Relaxed structures from a DFT study of H2O2 adsorbed on bare θ-TaN(0001), ending in Ta

They can include metastable forms and reference structures, such as a clean host or a free molecule. Learned potentials proposed many of the starting structures, and made any amorphous part.

A slab (H2N36O2Ta48), relaxed in r2SCAN+rVV10 with the first 36 atoms held:
88
Lattice="10.1499 0 0 -5.0749 8.79 0 0 0 26" pbc="T T F"
Ta 0 0 5
Ta 5.075 0 5
Ta 2.537 1.465 5
Ta 7.612 1.465 5
Ta 0 2.93 5
Ta 5.075 2.93 5
Ta -2.537 4.395 5
Ta 2.537 4.395 5
Ta 0 5.86 5
Ta 5.075 5.86 5
Ta -2.537 7.325 5
Ta 2.537 7.325 5
N 3.383 0 6.44
N 8.458 0 6.44
N 0.846 1.465 6.44
N 5.921 1.465 6.44
N -1.692 2.93 6.44
N 3.383 2.93 6.44
N 0.846 4.395 6.44
N 5.921 4.395 6.44
N -1.692 5.86 6.44
N 3.383 5.86 6.44
N -4.229 7.325 6.44
N 0.846 7.325 6.44
Ta 0 0 7.88
Ta 5.075 0 7.88
Ta 2.537 1.465 7.88
Ta 7.612 1.465 7.88
Ta 0 2.93 7.88
Ta 5.075 2.93 7.88
Ta -2.537 4.395 7.88
Ta 2.537 4.395 7.88
Ta 0 5.86 7.88
Ta 5.075 5.86 7.88
Ta -2.537 7.325 7.88
Ta 2.537 7.325 7.88
N 8.457 0 9.324
N 0.845 1.465 9.324
N 5.918 1.464 9.323
N 3.384 2.929 9.324
N 8.456 2.931 9.323
N 0.847 4.395 9.323
N 5.922 4.394 9.328
N -1.693 5.858 9.328
N 3.386 5.859 9.324
N 0.844 7.323 9.324
N 5.921 7.323 9.324
N -1.694 8.786 9.324
Ta -0.002 0.002 10.765
Ta 2.536 1.464 10.765
Ta 7.608 1.466 10.765
Ta 0 2.933 10.765
Ta 5.075 2.927 10.77
Ta -2.537 4.393 10.776
Ta 2.544 4.396 10.767
Ta 0.002 5.858 10.77
Ta 5.078 5.861 10.774
Ta -2.54 7.322 10.774
Ta 2.538 7.325 10.765
Ta -0.005 8.785 10.768
N 3.377 0.003 12.181
N 8.457 0.001 12.18
N 0.842 1.466 12.18
N 5.915 1.457 12.18
N 3.381 2.922 12.182
N 8.461 2.922 12.183
N 0.854 4.394 12.179
N 5.92 4.388 12.216
N -1.687 5.855 12.215
N 3.382 5.866 12.181
N -4.236 7.336 12.185
N 0.852 7.321 12.182
Ta 5.098 0.034 13.642
Ta 7.631 1.443 13.633
Ta 2.545 1.464 13.645
Ta 0.008 2.899 13.636
Ta 5.057 2.909 13.64
Ta -2.514 4.354 13.649
Ta 2.495 4.388 13.64
Ta 0.029 5.862 13.639
Ta 5.03 5.895 13.642
Ta 2.529 7.315 13.647
Ta -2.546 7.379 13.643
Ta 5.081 8.772 13.644
O 5.898 4.417 14.976
O -1.708 5.883 14.975
H 5.822 4.339 15.933
H -1.609 5.906 15.933

A slab (H2N36O2Ta48), relaxed in r2SCAN+rVV10 with the first 36 atoms held:
88
Lattice="10.1499 0 0 -5.0749 8.79 0 0 0 26" pbc="T T F"
Ta 0 0 5
Ta 5.075 0 5
Ta 2.537 1.465 5
Ta 7.612 1.465 5
Ta 0 2.93 5
Ta 5.075 2.93 5
Ta -2.537 4.395 5
Ta 2.537 4.395 5
Ta 0 5.86 5
Ta 5.075 5.86 5
Ta -2.537 7.325 5
Ta 2.537 7.325 5
N 3.383 0 6.44
N 8.458 0 6.44
N 0.846 1.465 6.44
N 5.921 1.465 6.44
N -1.692 2.93 6.44
N 3.383 2.93 6.44
N 0.846 4.395 6.44
N 5.921 4.395 6.44
N -1.692 5.86 6.44
N 3.383 5.86 6.44
N -4.229 7.325 6.44
N 0.846 7.325 6.44
Ta 0 0 7.88
Ta 5.075 0 7.88
Ta 2.537 1.465 7.88
Ta 7.612 1.465 7.88
Ta 0 2.93 7.88
Ta 5.075 2.93 7.88
Ta -2.537 4.395 7.88
Ta 2.537 4.395 7.88
Ta 0 5.86 7.88
Ta 5.075 5.86 7.88
Ta -2.537 7.325 7.88
Ta 2.537 7.325 7.88
N 8.456 0.002 9.324
N 0.846 1.464 9.324
N 5.92 1.466 9.328
N 3.385 2.929 9.323
N 8.456 2.929 9.324
N 0.847 4.394 9.324
N 5.92 4.393 9.328
N -1.693 5.856 9.324
N 3.383 5.861 9.323
N 0.845 7.325 9.324
N 5.92 7.323 9.324
N -1.692 8.787 9.323
Ta 0 0.001 10.765
Ta 2.54 1.462 10.765
Ta 7.612 1.468 10.773
Ta 0.003 2.929 10.765
Ta 5.073 2.93 10.776
Ta 2.54 4.397 10.765
Ta 7.612 4.391 10.774
Ta 0 5.858 10.765
Ta 5.073 5.861 10.77
Ta -2.539 7.318 10.768
Ta 2.535 7.33 10.767
Ta -0.002 8.789 10.77
N 8.465 0.001 12.181
N 0.848 1.464 12.18
N 5.915 1.461 12.216
N -1.678 2.929 12.185
N 3.375 2.929 12.183
N 0.849 4.392 12.18
N 5.914 4.396 12.215
N -1.685 5.856 12.181
N 3.379 5.867 12.179
N 0.841 7.319 12.182
N 5.915 7.328 12.182
N -1.695 8.781 12.18
Ta 7.666 1.443 13.642
Ta 2.509 1.47 13.634
Ta -0.018 2.927 13.644
Ta 5.029 2.93 13.649
Ta -2.486 4.415 13.643
Ta 2.507 4.386 13.635
Ta -0.004 5.866 13.645
Ta 5.063 5.886 13.638
Ta 2.554 7.284 13.641
Ta -2.519 7.361 13.641
Ta -0.009 8.764 13.64
Ta 5.071 8.777 13.646
O 5.952 1.454 14.976
O 5.951 4.391 14.975
H 5.921 1.345 15.932
H 5.925 4.485 15.933

A slab (H2N36O2Ta48), relaxed in r2SCAN+rVV10 with the first 36 atoms held:
88
Lattice="10.1499 0 0 -5.0749 8.79 0 0 0 26" pbc="T T F"
Ta 0 0 5
Ta 5.075 0 5
Ta 2.537 1.465 5
Ta 7.612 1.465 5
Ta 0 2.93 5
Ta 5.075 2.93 5
Ta -2.537 4.395 5
Ta 2.537 4.395 5
Ta 0 5.86 5
Ta 5.075 5.86 5
Ta -2.537 7.325 5
Ta 2.537 7.325 5
N 3.383 0 6.44
N 8.458 0 6.44
N 0.846 1.465 6.44
N 5.921 1.465 6.44
N -1.692 2.93 6.44
N 3.383 2.93 6.44
N 0.846 4.395 6.44
N 5.921 4.395 6.44
N -1.692 5.86 6.44
N 3.383 5.86 6.44
N -4.229 7.325 6.44
N 0.846 7.325 6.44
Ta 0 0 7.88
Ta 5.075 0 7.88
Ta 2.537 1.465 7.88
Ta 7.612 1.465 7.88
Ta 0 2.93 7.88
Ta 5.075 2.93 7.88
Ta -2.537 4.395 7.88
Ta 2.537 4.395 7.88
Ta 0 5.86 7.88
Ta 5.075 5.86 7.88
Ta -2.537 7.325 7.88
Ta 2.537 7.325 7.88
N 8.461 -0.001 9.324
N 0.846 1.463 9.324
N 5.919 1.463 9.324
N -1.693 2.93 9.324
N 3.381 2.926 9.324
N 0.845 4.395 9.324
N 5.918 4.394 9.323
N -1.693 5.861 9.323
N 3.384 5.86 9.324
N -4.228 7.324 9.328
N 0.847 7.326 9.323
N -1.693 8.788 9.328
Ta 0.003 0.001 10.773
Ta 2.535 1.463 10.774
Ta 7.613 1.466 10.765
Ta -0.002 2.933 10.765
Ta 5.07 2.925 10.768
Ta 2.536 4.394 10.765
Ta 7.608 4.396 10.765
Ta 0 5.863 10.765
Ta 5.075 5.857 10.77
Ta -2.537 7.323 10.776
Ta 2.543 7.326 10.767
Ta 0.002 8.789 10.77
N 8.456 0.007 12.181
N 0.838 1.476 12.185
N 5.927 1.462 12.182
N 3.377 2.934 12.181
N 8.456 2.931 12.18
N 0.841 4.396 12.18
N 5.915 4.388 12.18
N -1.688 5.852 12.183
N 3.38 5.853 12.183
N 0.854 7.325 12.179
N 5.92 7.318 12.216
N -1.687 8.785 12.215
Ta 5.104 0.003 13.639
Ta 10.104 0.036 13.642
Ta 2.529 1.52 13.643
Ta 7.603 1.455 13.646
Ta 0.006 2.913 13.644
Ta 5.098 2.964 13.641
Ta -2.519 4.373 13.634
Ta 2.545 4.394 13.645
Ta 0.008 5.829 13.636
Ta 5.057 5.839 13.64
Ta -2.514 7.285 13.647
Ta 2.494 7.319 13.641
O 3.365 0.024 14.975
O 5.897 7.347 14.976
H 3.447 0.037 15.935
H 5.837 7.276 15.934

A slab (H2N36O2Ta48), relaxed in rev-vdW-DF2 with the first 36 atoms held:
88
Lattice="10.1844 0 0 -5.0922 8.8199 0 0 0 26.0884" pbc="T T F"
Ta 0 0 5.017
Ta 5.092 0 5.017
Ta 2.546 1.47 5.017
Ta 7.638 1.47 5.017
Ta 0 2.94 5.017
Ta 5.092 2.94 5.017
Ta -2.546 4.41 5.017
Ta 2.546 4.41 5.017
Ta 0 5.88 5.017
Ta 5.092 5.88 5.017
Ta -2.546 7.35 5.017
Ta 2.546 7.35 5.017
N 3.394 0 6.462
N 8.487 0 6.462
N 0.849 1.47 6.462
N 5.941 1.47 6.462
N -1.698 2.94 6.462
N 3.395 2.94 6.462
N 0.849 4.41 6.462
N 5.941 4.41 6.462
N -1.698 5.88 6.462
N 3.394 5.88 6.462
N -4.243 7.35 6.462
N 0.849 7.35 6.462
Ta 0 0 7.907
Ta 5.092 0 7.907
Ta 2.546 1.47 7.907
Ta 7.638 1.47 7.907
Ta 0 2.94 7.907
Ta 5.092 2.94 7.907
Ta -2.546 4.41 7.907
Ta 2.546 4.41 7.907
Ta 0 5.88 7.907
Ta 5.092 5.88 7.907
Ta -2.546 7.35 7.907
Ta 2.546 7.35 7.907
N 8.486 0.001 9.356
N 0.848 1.471 9.356
N 5.939 1.469 9.355
N -1.699 2.942 9.355
N 3.396 2.94 9.355
N 0.85 4.411 9.355
N 5.942 4.41 9.359
N -1.698 5.878 9.359
N 3.398 5.88 9.356
N -4.243 7.348 9.355
N 0.847 7.349 9.355
N -1.699 8.817 9.356
Ta -0.002 0.003 10.801
Ta 2.544 1.469 10.801
Ta 7.634 1.472 10.802
Ta 0 2.944 10.802
Ta 5.092 2.938 10.805
Ta -2.545 4.409 10.811
Ta 2.552 4.411 10.804
Ta 0.002 5.879 10.805
Ta 5.096 5.881 10.809
Ta -2.549 7.347 10.809
Ta 2.547 7.351 10.802
Ta -0.005 8.815 10.804
N 3.389 0.004 12.223
N 8.486 0.001 12.222
N 0.844 1.471 12.222
N 5.936 1.464 12.222
N -1.695 2.934 12.226
N 3.392 2.934 12.224
N 0.855 4.41 12.222
N 3.393 5.886 12.223
N 0.854 7.347 12.224
N -4.25 7.36 12.228
N 5.941 4.404 12.255
N -1.693 5.876 12.255
Ta 5.116 0.035 13.685
Ta 7.658 1.449 13.678
Ta 2.554 1.469 13.688
Ta 0.006 2.91 13.679
Ta 5.073 2.918 13.682
Ta -2.524 4.372 13.691
Ta 2.502 4.404 13.684
Ta 0.03 5.883 13.68
Ta 5.047 5.915 13.684
Ta 2.538 7.34 13.69
Ta -2.554 7.405 13.685
Ta 5.099 8.802 13.688
O 5.915 4.425 15.028
O -1.708 5.904 15.027
H 5.845 4.347 15.996
H -1.612 5.926 15.996

A slab (H2N36O2Ta48), relaxed in vdW-DF2 with the first 36 atoms held:
88
Lattice="10.427 0 0 -5.2135 9.03 0 0 0 26.7098" pbc="T T F"
Ta 0 0 5.136
Ta 5.214 0 5.136
Ta 2.606 1.505 5.136
Ta 7.82 1.505 5.136
Ta 0 3.01 5.136
Ta 5.214 3.01 5.136
Ta -2.606 4.515 5.136
Ta 2.606 4.515 5.136
Ta 0 6.02 5.136
Ta 5.213 6.02 5.136
Ta -2.606 7.525 5.136
Ta 2.606 7.525 5.136
N 3.475 0 6.616
N 8.689 0 6.616
N 0.869 1.505 6.616
N 6.083 1.505 6.616
N -1.738 3.01 6.616
N 3.475 3.01 6.616
N 0.869 4.515 6.616
N 6.083 4.515 6.616
N -1.738 6.02 6.616
N 3.475 6.02 6.616
N -4.345 7.525 6.616
N 0.869 7.525 6.616
Ta 0 0 8.095
Ta 5.214 0 8.095
Ta 2.606 1.505 8.095
Ta 7.82 1.505 8.095
Ta 0 3.01 8.095
Ta 5.214 3.01 8.095
Ta -2.606 4.515 8.095
Ta 2.606 4.515 8.095
Ta 0 6.02 8.095
Ta 5.213 6.02 8.095
Ta -2.606 7.525 8.095
Ta 2.606 7.525 8.095
N 8.688 0.001 9.578
N 0.867 1.506 9.578
N 6.08 1.504 9.578
N -1.74 3.012 9.578
N 3.477 3.01 9.578
N 0.87 4.516 9.578
N 6.084 4.515 9.583
N -1.739 6.018 9.583
N 3.479 6.019 9.579
N -4.344 7.522 9.578
N 0.867 7.523 9.578
N -1.74 9.026 9.579
Ta -0.003 0.004 11.059
Ta 2.604 1.504 11.059
Ta 7.814 1.507 11.06
Ta 0 3.015 11.06
Ta 5.214 3.007 11.065
Ta -2.606 4.514 11.072
Ta 2.616 4.516 11.062
Ta 0.002 6.018 11.064
Ta 5.219 6.021 11.069
Ta -2.61 7.521 11.069
Ta 2.608 7.527 11.059
Ta -0.007 9.023 11.062
N 3.463 0.001 12.507
N 8.686 0.004 12.505
N 0.863 1.509 12.504
N 6.071 1.496 12.505
N 3.475 3 12.508
N 8.69 3.006 12.511
N 0.881 4.519 12.505
N 6.084 4.505 12.548
N -1.732 6.011 12.548
N 3.479 6.03 12.506
N -4.353 7.538 12.514
N 0.876 7.518 12.508
Ta 5.243 0.041 14.016
Ta 2.615 1.503 14.019
Ta 7.843 1.479 14.009
Ta 0.009 2.974 14.01
Ta 5.188 2.978 14.018
Ta -2.577 4.465 14.027
Ta 2.555 4.507 14.015
Ta 0.042 6.023 14.016
Ta 5.157 6.065 14.021
Ta 2.598 7.513 14.02
Ta -2.619 7.594 14.022
Ta 5.222 9.009 14.018
O 6.053 4.534 15.39
O -1.749 6.05 15.39
H 6 4.475 16.357
H -1.676 6.066 16.358

A slab (H2N36O2Ta48), relaxed in RPBE with the first 36 atoms held:
88
Lattice="10.2676 0 0 -5.1338 8.892 0 0 0 26.3016" pbc="T T F"
Ta 0 0 5.058
Ta 5.134 0 5.058
Ta 2.566 1.482 5.058
Ta 7.7 1.482 5.058
Ta 0 2.964 5.058
Ta 5.134 2.964 5.058
Ta -2.566 4.446 5.058
Ta 2.566 4.446 5.058
Ta 0 5.928 5.058
Ta 5.134 5.928 5.058
Ta -2.566 7.41 5.058
Ta 2.566 7.41 5.058
N 3.422 0 6.515
N 8.556 0 6.515
N 0.856 1.482 6.515
N 5.99 1.482 6.515
N -1.712 2.964 6.515
N 3.422 2.964 6.515
N 0.856 4.446 6.515
N 5.99 4.446 6.515
N -1.712 5.928 6.515
N 3.422 5.928 6.515
N -4.278 7.41 6.515
N 0.856 7.41 6.515
Ta 0 0 7.971
Ta 5.134 0 7.971
Ta 2.566 1.482 7.971
Ta 7.7 1.482 7.971
Ta 0 2.964 7.971
Ta 5.134 2.964 7.971
Ta -2.566 4.446 7.971
Ta 2.566 4.446 7.971
Ta 0 5.928 7.971
Ta 5.134 5.928 7.971
Ta -2.566 7.41 7.971
Ta 2.566 7.41 7.971
N 8.555 0 9.432
N 0.854 1.482 9.432
N 5.987 1.481 9.432
N 3.423 2.964 9.431
N 8.554 2.966 9.431
N 0.856 4.447 9.431
N 5.991 4.446 9.437
N -1.713 5.926 9.437
N 3.425 5.927 9.432
N -4.278 7.407 9.432
N 0.854 7.408 9.432
N -1.714 8.888 9.432
Ta -0.003 0.003 10.889
Ta 2.565 1.481 10.889
Ta 7.696 1.484 10.89
Ta 0 2.968 10.89
Ta 5.134 2.962 10.894
Ta -2.566 4.444 10.902
Ta 2.574 4.447 10.891
Ta 0.002 5.927 10.894
Ta 5.138 5.929 10.898
Ta -2.57 7.407 10.898
Ta 2.568 7.411 10.889
Ta -0.005 8.887 10.892
N 3.414 0.004 12.321
N 8.554 0.002 12.319
N 0.85 1.484 12.319
N 5.982 1.474 12.32
N 3.42 2.956 12.322
N 8.559 2.957 12.326
N 0.864 4.447 12.319
N 3.421 5.935 12.321
N -4.286 7.422 12.327
N 0.862 7.407 12.322
N 5.989 4.439 12.357
N -1.707 5.923 12.357
Ta 5.158 0.037 13.793
Ta 2.574 1.48 13.797
Ta 7.721 1.459 13.787
Ta 0.008 2.933 13.788
Ta 5.113 2.94 13.793
Ta -2.543 4.405 13.808
Ta 2.521 4.439 13.792
Ta 0.033 5.931 13.792
Ta 5.084 5.966 13.797
Ta 2.559 7.4 13.798
Ta -2.576 7.469 13.797
Ta 5.141 8.874 13.796
O 5.957 4.463 15.165
O -1.72 5.959 15.164
H 5.881 4.385 16.128
H -1.622 5.984 16.129
